Relaxed point defects in MgCrO4 (Cmcm)

Each is one defect in a periodic cell, named by the atoms that it adds and removes. Nearby atoms may have rearranged, and its site needn't be the most stable one. Unless it was free, the lattice is the bulk crystal's, which may come from another functional.

One O vacancy (Cr16Mg16O63, charge +2), loosely relaxed in r2SCAN:
95
Lattice="10.969 0 0 5.4845 -8.3127 -6.3436 5.4845 8.3127 -6.3436" pbc="T T T"
Mg 10.97 -0.09 -12.614
Mg 16.448 -0.002 -12.648
Cr 13.709 -1.207 -11.059
O 15.09 -0.255 -11.059
Cr 19.17 -1.183 -11.047
O 12.316 -0.257 -11.02
O 9.595 -0.235 -11.03
O 17.774 -0.249 -11.033
O 13.736 -2.177 -9.767
O 19.183 -2.136 -9.747
O 16.412 2.037 -9.697
Mg 10.947 -0.19 -9.486
Mg 16.411 -0.024 -9.479
Mg 8.138 4.172 -9.392
Mg 13.711 4.191 -9.45
O 11.004 -2.184 -9.331
O 13.598 2.141 -9.267
O 8.247 2.112 -9.234
O 16.266 -2.217 -9.12
O 9.705 -4.026 -7.952
O 12.478 -3.946 -7.96
Cr 11.049 -3.037 -7.974
O 12.27 0.229 -7.957
Cr 13.653 1.19 -7.96
O 7.086 -3.794 -7.91
O 9.628 0.209 -7.95
O 15.047 0.242 -7.937
O 17.804 0.222 -7.95
Cr 8.234 1.159 -7.937
O 6.83 4.359 -7.864
O 9.562 4.39 -7.913
O 12.324 4.381 -7.943
O 15.037 4.387 -7.895
Cr 10.946 5.345 -7.93
Cr 16.426 5.326 -7.861
Cr 16.655 -2.947 -7.76
O 15.548 -4.188 -7.097
O 11.024 -2.065 -6.696
O 8.209 -6.13 -6.601
O 5.76 -1.879 -6.59
O 8.234 2.079 -6.618
O 13.65 2.114 -6.646
O 10.962 6.275 -6.619
O 13.7 -6.175 -6.526
O 16.421 6.218 -6.522
Mg 13.477 -4.169 -6.251
Mg 8.455 -4.114 -6.343
Mg 10.965 -0.004 -6.323
Mg 5.485 0.124 -6.333
Mg 8.239 4.143 -6.346
Mg 13.654 4.168 -6.345
O 5.44 2.109 -6.164
O 10.956 -6.256 -5.973
O 13.797 -2.185 -6.032
O 8.327 -2.092 -6.036
O 10.966 2.031 -6.019
O 8.215 6.203 -6.042
O 13.682 6.216 -6.024
O 5.459 -6.405 -5.744
Cr 5.285 -4.841 -5.552
O 6.692 -4.223 -5.02
O 12.353 -0.269 -4.765
O 4.15 -0.231 -4.75
O 6.883 -0.189 -4.752
Cr 5.449 2.996 -4.826
O 15.042 3.945 -4.798
O 6.825 3.954 -4.843
Cr 10.928 -5.342 -4.653
O 9.535 -4.39 -4.668
Cr 13.747 -1.197 -4.742
Cr 8.26 -1.149 -4.726
O 9.652 -0.215 -4.699
Cr 10.961 2.977 -4.719
O 9.559 3.913 -4.728
O 12.337 3.937 -4.732
O 12.303 -4.363 -4.638
O 4.084 -4.487 -4.538
O 5.485 2.049 -3.524
O 8.208 -2.099 -3.425
O 13.73 -2.103 -3.414
O 10.977 2.065 -3.391
Mg 8.086 4.1 -3.321
Mg 5.501 0.017 -3.15
Mg 2.816 4.126 -3.22
Mg 11.001 0.014 -3.125
O 5.469 -2.032 -2.896
O 2.717 2.108 -2.875
O 10.972 -2.019 -2.803
O 8.27 2.158 -2.806
O 1.353 0.252 -1.504
O 4.132 0.271 -1.546
O 6.851 0.265 -1.542
O 9.625 0.267 -1.495
Cr 2.737 1.203 -1.543
Cr 8.238 1.204 -1.507

One O vacancy (Cr16Mg16O63, charge +1, atomic moments summing to 0.9 μB), relaxed in r2SCAN:
95
Lattice="10.969 0 0 5.4845 -8.3127 -6.3436 5.4845 8.3127 -6.3436" pbc="T T T"
Mg 16.446 -0.002 -12.655
Mg 10.957 -0.072 -12.621
Cr 13.703 -1.222 -11.062
O 15.083 -0.269 -11.062
Cr 19.165 -1.203 -11.048
O 9.591 -0.268 -11.021
O 12.31 -0.28 -11.021
O 17.772 -0.264 -11.04
O 13.724 -2.186 -9.767
O 19.174 -2.15 -9.745
O 16.416 2.007 -9.714
Mg 10.948 -0.201 -9.484
Mg 16.411 -0.062 -9.478
Mg 8.211 4.164 -9.464
O 11.012 -2.19 -9.285
O 13.608 2.134 -9.264
O 8.259 2.096 -9.243
O 16.27 -2.207 -9.099
O 12.273 0.231 -7.955
O 17.809 0.217 -7.951
Cr 13.659 1.189 -7.956
O 9.713 -4.027 -7.904
O 12.497 -3.939 -7.904
O 7.092 -3.798 -7.875
Cr 11.06 -3.044 -7.924
O 9.634 0.206 -7.944
O 15.051 0.244 -7.933
Cr 8.237 1.154 -7.942
O 6.842 4.363 -7.914
O 9.564 4.389 -7.909
O 12.323 4.383 -7.94
O 15.034 4.39 -7.936
Cr 10.944 5.345 -7.928
Cr 16.43 5.322 -7.91
Cr 16.637 -2.958 -7.731
O 15.547 -4.178 -7.146
O 11.023 -2.058 -6.657
O 8.217 -6.15 -6.597
O 8.228 2.085 -6.629
O 13.656 2.119 -6.645
O 16.425 6.227 -6.577
O 10.959 6.274 -6.614
O 13.68 -6.2 -6.548
O 5.736 -1.897 -6.541
Mg 8.22 4.139 -6.361
Mg 13.666 4.166 -6.358
Mg 8.402 -4.109 -6.305
Mg 10.969 0.004 -6.315
Mg 5.493 0.098 -6.33
Mg 13.599 -4.157 -6.194
O 13.758 -2.11 -6.061
O 5.439 2.095 -6.142
O 10.951 -6.272 -5.99
O 8.34 -2.061 -6.032
O 10.962 2.042 -6.023
O 8.206 6.187 -6.045
O 13.687 6.199 -6.029
O 5.426 -6.454 -5.712
Cr 5.381 -4.867 -5.524
O 6.781 -4.205 -4.905
Cr 13.736 -1.161 -4.752
O 12.345 -0.221 -4.755
Cr 5.446 2.995 -4.811
O 6.825 3.949 -4.828
O 15.036 3.941 -4.784
Cr 10.93 -5.358 -4.665
O 9.547 -4.398 -4.672
O 12.287 -4.374 -4.655
O 14.983 -4.382 -4.651
Cr 8.264 -1.126 -4.721
O 4.15 -0.204 -4.749
O 6.884 -0.167 -4.747
O 9.653 -0.183 -4.699
Cr 10.955 2.988 -4.722
O 9.548 3.916 -4.731
O 12.334 3.944 -4.735
O 5.479 2.057 -3.504
O 8.221 -2.069 -3.417
O 13.718 -2.087 -3.438
O 10.974 2.075 -3.395
Mg 8.09 4.099 -3.29
Mg 8.16 -4.116 -3.172
Mg 5.497 0.015 -3.157
Mg 2.797 4.128 -3.185
Mg 10.997 0.021 -3.126
O 5.463 -2.027 -2.889
O 10.971 -2.024 -2.853
O 2.725 2.113 -2.872
O 8.255 2.154 -2.824
O 6.841 0.248 -1.557
O 4.129 0.259 -1.55
O 1.351 0.249 -1.515
O 9.617 0.255 -1.516
Cr 2.738 1.198 -1.544
Cr 8.227 1.193 -1.525

One interstitial O atom (Cr16Mg16O65, charge -2), loosely relaxed in r2SCAN:
97
Lattice="10.969 0 0 5.4845 -8.3127 -6.3436 5.4845 8.3127 -6.3436" pbc="T T T"
Cr 13.726 -1.212 -11.102
Cr 19.178 -1.219 -11.103
O 9.619 -0.328 -11.105
O 12.334 -0.282 -11.103
O 15.096 -0.24 -11.103
O 17.813 -0.235 -11.102
O 19.173 -2.151 -9.79
O 13.733 -2.148 -9.792
O 10.8 1.861 -9.758
O 16.435 2.044 -9.794
Mg 8.236 -4.181 -9.489
Mg 10.979 -0.09 -9.498
Mg 16.444 0.014 -9.507
O 11.004 -2.107 -9.265
O 16.445 -2.034 -9.258
O 8.194 2.102 -9.227
O 13.71 2.164 -9.17
O 9.601 0.21 -7.973
O 15.079 4.383 -7.966
O 12.384 -3.992 -7.936
O 6.888 -3.886 -7.914
O 9.597 -3.927 -7.898
O 15.085 -3.948 -7.943
Cr 11.01 -3.024 -7.935
Cr 16.452 -2.968 -7.941
O 12.321 0.222 -7.912
O 15.097 0.245 -7.918
O 17.789 0.225 -7.948
Cr 8.221 1.152 -7.928
Cr 13.702 1.192 -7.902
O 6.897 4.319 -7.928
O 9.595 4.365 -7.92
O 12.37 4.424 -7.943
Cr 10.965 5.344 -7.92
Cr 16.492 5.287 -7.932
O 8.225 -6.17 -6.687
O 13.679 -6.207 -6.636
O 11.065 -2.078 -6.643
O 16.434 -2.03 -6.643
O 8.241 2.082 -6.61
O 13.706 2.11 -6.57
O 16.484 6.206 -6.603
O 10.959 6.277 -6.602
Mg 13.719 4.136 -6.37
Mg 16.466 8.222 -6.368
Mg 13.769 -4.179 -6.323
Mg 8.196 -3.775 -6.271
O 8.483 -1.66 -6.334
Mg 5.54 0.001 -6.318
Mg 10.889 -0.037 -6.321
Mg 8.248 4.112 -6.347
O 5.313 -6.451 -6.109
O 10.954 -6.271 -6.071
O 13.736 -2.136 -6.074
O 11 2.044 -6.072
O 5.472 2.066 -6.073
O 8.247 6.165 -6.069
O 13.686 6.163 -6.074
Cr 5.402 -5.56 -4.762
Cr 10.978 -5.328 -4.762
O 6.893 -4.954 -4.764
O 4.148 -4.397 -4.761
O 12.39 -4.41 -4.76
O 9.644 -4.335 -4.763
Cr 13.738 -1.197 -4.761
O 4.15 -0.24 -4.76
O 9.693 -0.153 -4.762
O 12.372 -0.246 -4.76
O 6.842 -0.109 -4.756
Cr 5.486 2.993 -4.76
Cr 10.988 2.97 -4.759
O 6.887 3.925 -4.759
O 9.593 3.917 -4.76
O 12.369 3.931 -4.758
O 15.078 3.955 -4.76
O 7.41 -2.822 -4.736
Cr 8.199 -1.156 -4.747
O 13.735 -2.138 -3.449
O 10.997 2.045 -3.446
O 5.47 2.067 -3.446
Mg 2.799 -4.18 -3.197
Mg 8.189 -3.837 -3.245
O 8.486 -1.636 -3.165
Mg 5.536 0.001 -3.197
Mg 10.889 -0.039 -3.201
Mg 8.25 4.111 -3.172
O 11.064 -2.082 -2.882
O 5.465 -2.032 -2.874
O 2.737 2.109 -2.944
O 8.241 2.083 -2.908
O 4.13 0.237 -1.602
O 6.82 0.226 -1.568
O 12.32 0.213 -1.609
Cr 2.733 1.183 -1.616
Cr 8.221 1.153 -1.59
O 9.602 0.214 -1.546
Mg 5.473 0.012 -0.013

One interstitial O atom (Cr16Mg16O65, charge -1, atomic moments summing to 0.9 μB), loosely relaxed in r2SCAN:
97
Lattice="10.969 0 0 5.4845 -8.3127 -6.3436 5.4845 8.3127 -6.3436" pbc="T T T"
Cr 13.725 -1.202 -11.104
Cr 19.181 -1.212 -11.103
O 9.617 -0.309 -11.102
O 12.331 -0.272 -11.107
O 15.096 -0.231 -11.106
O 17.813 -0.233 -11.109
O 13.73 -2.136 -9.792
O 19.171 -2.143 -9.789
O 10.864 1.899 -9.793
O 16.444 2.047 -9.795
Mg 8.234 -4.174 -9.481
Mg 10.972 -0.079 -9.509
Mg 16.451 0.008 -9.524
O 10.984 -2.097 -9.25
O 16.45 -2.039 -9.244
O 8.225 2.101 -9.241
O 13.698 2.169 -9.198
O 17.798 0.233 -7.953
O 12.369 -3.972 -7.923
O 6.88 -3.895 -7.897
O 9.591 -3.928 -7.886
O 15.08 -3.937 -7.932
Cr 10.991 -3.01 -7.919
Cr 16.452 -2.966 -7.926
O 9.611 0.21 -7.948
O 12.328 0.225 -7.928
O 15.094 0.251 -7.942
Cr 8.229 1.16 -7.935
Cr 13.702 1.195 -7.921
O 6.907 4.322 -7.926
O 9.603 4.367 -7.918
O 12.374 4.42 -7.937
O 15.095 4.368 -7.946
Cr 10.971 5.346 -7.91
Cr 16.502 5.286 -7.919
O 8.238 -6.146 -6.684
O 13.682 -6.217 -6.638
O 11.032 -2.055 -6.626
O 16.435 -2.021 -6.627
O 8.237 2.09 -6.62
O 13.706 2.104 -6.588
O 16.49 6.2 -6.589
O 10.966 6.267 -6.586
O 8.378 -1.792 -6.355
Mg 5.501 0.023 -6.353
Mg 13.722 4.142 -6.353
Mg 16.458 8.218 -6.367
Mg 13.743 -4.177 -6.333
Mg 10.943 -0.012 -6.331
Mg 8.252 4.124 -6.341
Mg 8.183 -3.929 -6.237
O 5.303 -6.437 -6.122
O 10.967 -6.268 -6.069
O 13.73 -2.127 -6.073
O 10.988 2.041 -6.069
O 5.471 2.073 -6.082
O 8.249 6.173 -6.069
O 13.696 6.17 -6.073
O 6.885 -4.844 -4.868
Cr 8.206 -1.153 -4.851
Cr 5.407 -5.527 -4.797
Cr 10.979 -5.328 -4.761
O 4.131 -4.407 -4.773
O 12.381 -4.401 -4.757
O 9.623 -4.347 -4.759
Cr 13.734 -1.189 -4.763
O 4.149 -0.233 -4.768
O 9.645 -0.181 -4.768
O 12.354 -0.242 -4.761
O 6.867 -0.122 -4.805
Cr 5.487 2.993 -4.761
Cr 10.983 2.968 -4.753
O 6.884 3.928 -4.758
O 9.595 3.918 -4.751
O 4.108 3.95 -4.748
O 12.365 3.923 -4.75
O 7.407 -2.74 -4.46
O 13.739 -2.129 -3.454
O 5.483 2.055 -3.455
O 10.985 2.035 -3.444
Mg 2.793 -4.173 -3.186
Mg 8.234 -4.035 -3.194
O 8.565 -1.73 -3.235
Mg 5.519 0.008 -3.198
Mg 10.927 -0.034 -3.193
Mg 8.239 4.128 -3.167
O 11.071 -2.074 -2.865
O 5.451 -2.011 -2.851
O 2.736 2.106 -2.944
O 8.238 2.09 -2.911
O 4.13 0.247 -1.597
O 6.825 0.22 -1.59
O 9.599 0.198 -1.575
O 12.326 0.225 -1.595
Cr 2.737 1.194 -1.61
Cr 8.222 1.152 -1.599
Mg 5.476 0.006 -0.016

One interstitial Mg atom (Cr16Mg17O64, charge +1, atomic moments summing to 0.9 μB), loosely relaxed in r2SCAN:
97
Lattice="10.969 0 0 5.4845 -8.3127 -6.3436 5.4845 8.3127 -6.3436" pbc="T T T"
Cr 13.713 -1.175 -11.104
Cr 19.198 -1.171 -11.104
O 9.619 -0.225 -11.104
O 12.334 -0.226 -11.104
O 15.093 -0.228 -11.105
O 17.808 -0.225 -11.105
O 13.713 -2.11 -9.792
O 19.197 -2.101 -9.79
O 10.974 2.038 -9.791
O 16.452 2.037 -9.792
Mg 8.229 -4.133 -9.495
Mg 10.993 -0.004 -9.522
Mg 16.432 -0.004 -9.523
Mg 13.714 -4.099 -9.449
O 8.227 2.069 -9.291
O 10.982 -2.048 -9.223
O 16.445 -2.049 -9.223
O 13.713 2.106 -9.236
Cr 8.228 1.155 -7.981
O 9.587 4.372 -7.96
O 17.838 4.373 -7.96
Cr 10.973 5.327 -7.953
Cr 16.453 5.329 -7.953
O 6.867 -3.938 -7.93
O 9.59 -3.937 -7.93
O 12.354 -3.94 -7.905
O 15.072 -3.94 -7.905
Cr 10.968 -2.984 -7.913
Cr 16.458 -2.985 -7.913
O 9.599 0.217 -7.95
O 12.323 0.229 -7.917
O 15.101 0.228 -7.918
O 17.823 0.219 -7.949
Cr 13.713 1.179 -7.922
O 12.351 4.374 -7.935
O 15.075 4.375 -7.935
O 8.228 -6.207 -6.629
O 13.71 -6.24 -6.576
O 10.953 -2.057 -6.597
O 16.47 -2.057 -6.597
O 8.228 2.138 -6.645
O 13.713 2.128 -6.619
O 10.959 6.265 -6.644
O 16.465 6.266 -6.644
Mg 8.228 4.213 -6.415
Mg 13.713 4.179 -6.37
Mg 8.228 -4.152 -6.34
Mg 13.713 -4.154 -6.324
Mg 5.475 -0.034 -6.325
Mg 10.979 -0.032 -6.324
Mg 5.509 8.309 -6.341
Mg 10.948 8.308 -6.343
O 5.489 -6.277 -6.071
O 10.968 -6.276 -6.073
O 8.229 -2.103 -6.143
O 13.712 -2.116 -6.073
O 5.426 2.027 -6.064
O 11.031 2.028 -6.065
O 8.228 6.202 -6.071
O 13.714 6.21 -6.073
Cr 5.489 -5.341 -4.76
Cr 10.968 -5.342 -4.761
O 6.87 -4.39 -4.76
O 9.588 -4.389 -4.761
O 12.358 -4.395 -4.76
O 15.069 -4.395 -4.761
Cr 8.228 -1.261 -4.76
Cr 13.712 -1.186 -4.761
O 4.13 -0.239 -4.761
O 12.325 -0.238 -4.76
O 6.913 -0.022 -4.761
O 9.541 -0.018 -4.76
Mg 8.225 1.545 -4.761
Cr 5.436 2.966 -4.76
Cr 11.021 2.967 -4.761
O 6.951 3.741 -4.76
O 9.51 3.746 -4.761
O 12.348 3.978 -4.761
O 15.081 3.98 -4.761
O 5.427 2.028 -3.455
O 11.031 2.029 -3.456
O 8.229 -2.1 -3.374
O 13.712 -2.116 -3.448
Mg 8.229 -4.151 -3.181
Mg 13.713 -4.154 -3.197
Mg 5.476 -0.034 -3.197
Mg 10.979 -0.032 -3.196
O 5.503 -2.059 -2.927
O 10.953 -2.057 -2.926
O 2.743 2.128 -2.903
O 8.23 2.138 -2.878
O 4.132 0.228 -1.604
O 6.855 0.22 -1.572
O 9.599 0.219 -1.569
O 12.323 0.23 -1.603
Cr 2.744 1.179 -1.6
Cr 8.227 1.156 -1.541

O in place of one Mg atom (Cr16Mg15O65, charge -2), loosely relaxed in r2SCAN:
96
Lattice="10.969 0 0 5.4845 -8.3127 -6.3436 5.4845 8.3127 -6.3436" pbc="T T T"
Mg 16.412 -0.005 -12.643
O 17.757 -0.251 -11.078
O 15.121 -0.231 -11.065
Cr 13.734 -1.198 -11.05
Cr 19.156 -1.199 -11.037
O 12.425 -0.246 -10.955
O 9.478 -0.232 -10.887
O 10.974 2.027 -9.855
O 16.454 2.056 -9.76
O 13.769 -2.164 -9.748
O 19.119 -2.178 -9.744
Mg 10.977 0.023 -9.585
Mg 13.743 -4.163 -9.487
Mg 16.457 0.002 -9.51
Mg 13.722 4.138 -9.505
Mg 8.225 4.17 -9.495
O 10.967 -2.045 -9.223
O 16.448 -2.048 -9.208
O 8.24 2.117 -9.235
O 13.726 2.093 -9.245
O 6.865 -3.942 -7.921
O 9.594 -3.936 -7.905
O 12.362 -3.92 -7.913
O 15.074 -3.919 -7.887
Cr 10.974 -2.98 -7.917
Cr 16.462 -2.981 -7.9
O 6.856 0.235 -7.92
O 9.632 0.233 -7.937
O 12.344 0.225 -7.93
O 15.117 0.227 -7.906
Cr 8.249 1.18 -7.93
Cr 13.726 1.173 -7.927
O 6.913 4.308 -7.913
O 15.066 4.337 -7.948
O 9.604 4.392 -7.922
O 12.369 4.38 -7.917
Cr 10.99 5.335 -7.919
Cr 16.485 5.274 -7.929
O 8.178 -6.216 -6.631
O 10.988 -2.043 -6.605
O 16.476 -2.036 -6.593
O 8.263 2.115 -6.619
O 13.719 2.126 -6.628
O 16.479 6.143 -6.623
O 10.985 6.256 -6.603
O 13.579 -6.128 -6.526
Mg 10.99 -0.002 -6.38
Mg 8.203 -4.198 -6.326
Mg 13.73 -4.143 -6.297
Mg 5.519 0.005 -6.333
Mg 8.236 4.181 -6.336
Mg 13.761 4.195 -6.349
O 5.461 -6.024 -6.132
O 8.206 -2.114 -6.137
O 13.748 -2.099 -6.076
O 5.514 2.044 -6.064
O 10.986 2.038 -6.103
O 10.949 -6.262 -6.035
O 8.216 6.192 -6.043
O 13.754 6.195 -6.031
Cr 5.479 -5.253 -4.767
O 9.579 -4.383 -4.752
Cr 8.244 -1.196 -4.812
Cr 13.746 -1.16 -4.769
O 9.646 -0.278 -4.846
O 4.163 -0.211 -4.757
O 6.865 -0.225 -4.754
O 12.362 -0.214 -4.808
Cr 5.513 2.981 -4.752
Cr 10.991 2.951 -4.773
O 12.375 3.9 -4.767
Cr 10.965 -5.324 -4.732
O 12.337 -4.355 -4.734
O 4.081 -4.292 -4.7
O 6.896 -4.325 -4.725
O 4.132 3.93 -4.749
O 6.902 3.917 -4.737
O 9.606 3.9 -4.748
O 8.248 -2.169 -3.539
O 13.73 -2.084 -3.455
O 10.996 1.989 -3.486
O 5.517 2.044 -3.444
Mg 11.038 -0.086 -3.212
Mg 2.754 4.141 -3.161
Mg 5.507 0.009 -3.142
O 11.058 -2.106 -2.913
O 5.518 -2.029 -2.879
O 2.812 2.142 -2.922
O 8.293 2.168 -2.773
O 9.317 -0.174 -2.201
O 12.415 0.222 -1.757
O 4.152 0.217 -1.579
Cr 2.757 1.173 -1.622
O 6.771 0.287 -1.512
Cr 8.179 1.197 -1.475
O 9.575 0.322 -0.844

O in place of one Mg atom (Cr16Mg15O65, charge -4), loosely relaxed in r2SCAN:
96
Lattice="10.969 0 0 5.4845 -8.3127 -6.3436 5.4845 8.3127 -6.3436" pbc="T T T"
O 15.169 -0.232 -11.09
O 17.74 -0.229 -11.087
Cr 13.781 -1.196 -11.027
Cr 19.127 -1.197 -11.028
O 9.44 -0.229 -10.872
O 12.502 -0.225 -10.864
O 10.968 2.031 -9.827
O 16.455 2.05 -9.778
O 13.809 -2.185 -9.731
O 19.105 -2.186 -9.731
Mg 10.968 0.038 -9.614
Mg 16.455 0.004 -9.519
O 10.971 -2.028 -9.221
O 16.454 -2.044 -9.208
O 8.226 2.107 -9.245
O 13.709 2.108 -9.245
O 6.909 4.331 -7.953
O 15.033 4.328 -7.955
O 6.866 -3.938 -7.92
O 9.586 -3.919 -7.91
O 12.353 -3.919 -7.91
O 15.073 -3.938 -7.92
Cr 10.97 -2.967 -7.915
Cr 16.454 -2.985 -7.904
O 9.617 0.231 -7.917
O 12.319 0.233 -7.917
O 15.098 0.228 -7.921
O 17.808 0.227 -7.919
Cr 8.233 1.18 -7.928
Cr 13.704 1.182 -7.929
O 9.587 4.375 -7.935
O 12.351 4.377 -7.935
Cr 10.969 5.33 -7.942
Cr 16.455 5.274 -7.919
O 8.195 -6.204 -6.653
O 13.748 -6.203 -6.656
O 10.969 -2.028 -6.598
O 16.451 -2.039 -6.593
O 8.237 2.134 -6.626
O 13.702 2.135 -6.627
O 16.453 6.103 -6.578
O 10.966 6.259 -6.628
Mg 8.204 4.215 -6.366
Mg 13.737 4.216 -6.366
Mg 8.202 -4.217 -6.328
Mg 13.736 -4.215 -6.329
Mg 10.97 -0.001 -6.347
Mg 16.453 0.001 -6.347
O 10.973 -6.258 -6.065
O 5.485 -6.102 -6.118
O 8.238 -2.135 -6.067
O 13.703 -2.133 -6.067
O 5.488 2.041 -6.103
O 10.972 2.027 -6.096
O 8.192 6.204 -6.038
O 13.741 6.204 -6.042
Cr 5.484 -5.276 -4.777
Cr 10.971 -5.328 -4.752
O 9.587 -4.377 -4.759
O 12.353 -4.374 -4.759
Cr 8.234 -1.181 -4.766
Cr 13.707 -1.18 -4.765
O 4.131 -0.226 -4.775
O 6.84 -0.228 -4.775
O 9.619 -0.233 -4.778
O 12.323 -0.232 -4.776
Cr 5.487 2.987 -4.792
Cr 10.97 2.965 -4.78
O 6.868 3.94 -4.775
O 9.588 3.919 -4.784
O 12.353 3.918 -4.783
O 15.075 3.94 -4.776
O 6.905 -4.329 -4.739
O 15.031 -4.331 -4.741
O 5.487 2.045 -3.489
O 10.968 2.026 -3.473
O 8.228 -2.108 -3.449
O 13.714 -2.106 -3.448
Mg 8.227 -4.156 -3.175
Mg 13.712 -4.156 -3.175
Mg 5.484 -0.003 -3.175
Mg 8.228 4.157 -3.176
Mg 13.713 4.157 -3.175
Mg 10.971 -0.039 -3.076
O 2.837 2.187 -2.964
O 8.132 2.186 -2.964
O 5.484 -2.049 -2.916
O 10.972 -2.032 -2.868
O 9.435 0.224 -1.83
O 12.503 0.228 -1.827
Cr 2.814 1.198 -1.667
Cr 8.158 1.197 -1.668
O 4.201 0.231 -1.606
O 6.769 0.233 -1.604
Mg 5.486 0.001 -0.003
O 10.97 -0.008 -0.012

O in place of one Mg atom (Cr16Mg15O65, charge -1, atomic moments summing to 0.9 μB), loosely relaxed in r2SCAN:
96
Lattice="10.969 0 0 5.4845 -8.3127 -6.3436 5.4845 8.3127 -6.3436" pbc="T T T"
Mg 16.354 -0.015 -12.612
O 17.741 -0.255 -11.084
Cr 13.711 -1.193 -11.044
Cr 19.136 -1.208 -11.042
O 12.396 -0.249 -10.98
O 15.092 -0.217 -11.046
O 9.455 -0.225 -10.926
O 10.957 2.024 -9.888
O 16.457 2.064 -9.766
O 19.124 -2.177 -9.746
O 13.733 -2.135 -9.724
Mg 10.963 0.018 -9.593
Mg 13.733 -4.114 -9.487
Mg 16.437 0.002 -9.506
Mg 8.22 4.167 -9.504
Mg 13.713 4.153 -9.505
O 10.951 -2.051 -9.225
O 16.443 -2.054 -9.212
O 8.238 2.116 -9.243
O 13.718 2.108 -9.241
O 6.869 -3.941 -7.924
O 9.589 -3.935 -7.9
O 12.357 -3.929 -7.916
O 15.072 -3.933 -7.893
Cr 10.967 -2.981 -7.916
Cr 16.463 -2.985 -7.905
O 9.622 0.229 -7.942
O 12.331 0.233 -7.95
O 15.106 0.233 -7.91
O 17.823 0.231 -7.933
Cr 8.242 1.182 -7.937
Cr 13.715 1.179 -7.93
O 6.913 4.301 -7.917
O 15.063 4.323 -7.945
O 9.6 4.398 -7.929
O 12.36 4.386 -7.915
Cr 10.984 5.342 -7.924
Cr 16.481 5.253 -7.93
O 8.178 -6.232 -6.638
O 10.982 -2.038 -6.609
O 16.489 -2.038 -6.601
O 8.255 2.113 -6.623
O 13.703 2.12 -6.622
O 16.467 6.116 -6.621
O 10.977 6.266 -6.609
O 13.531 -6.122 -6.519
Mg 5.53 0.009 -6.357
Mg 10.983 0.004 -6.402
Mg 8.203 -4.21 -6.325
Mg 13.716 -4.095 -6.306
Mg 8.237 4.177 -6.335
Mg 13.748 4.179 -6.343
O 5.45 -6.011 -6.166
O 8.236 -2.131 -6.06
O 13.774 -2.078 -6.14
O 5.515 2.046 -6.061
O 10.97 2.034 -6.084
O 10.938 -6.268 -6.041
O 8.216 6.183 -6.028
O 13.736 6.201 -6.049
O 12.398 -0.202 -4.878
Cr 5.469 -5.25 -4.789
O 12.33 -4.352 -4.751
Cr 8.261 -1.183 -4.763
Cr 13.772 -1.161 -4.822
O 9.666 -0.26 -4.787
O 4.185 -0.214 -4.787
Cr 10.957 -5.322 -4.738
O 9.57 -4.382 -4.746
O 6.881 -4.318 -4.73
O 15.036 -4.296 -4.723
O 6.888 -0.209 -4.747
Cr 10.979 2.928 -4.745
Cr 5.516 2.972 -4.745
O 4.134 3.92 -4.742
O 6.905 3.909 -4.728
O 9.595 3.878 -4.72
O 12.361 3.878 -4.747
O 13.726 -2.089 -3.512
O 10.978 1.944 -3.464
O 8.259 -2.103 -3.443
O 5.53 2.027 -3.439
Mg 11.178 -0.138 -3.291
Mg 5.47 -0.004 -3.179
Mg 2.754 4.137 -3.158
O 11.04 -2.111 -2.911
O 5.52 -2.022 -2.887
O 2.819 2.135 -2.928
O 8.245 2.148 -2.737
O 9.493 -0.093 -2.035
O 12.451 0.191 -1.777
O 4.189 0.226 -1.588
Cr 2.777 1.167 -1.63
O 6.811 0.273 -1.503
Cr 8.154 1.213 -1.442
O 9.725 0.335 -0.782
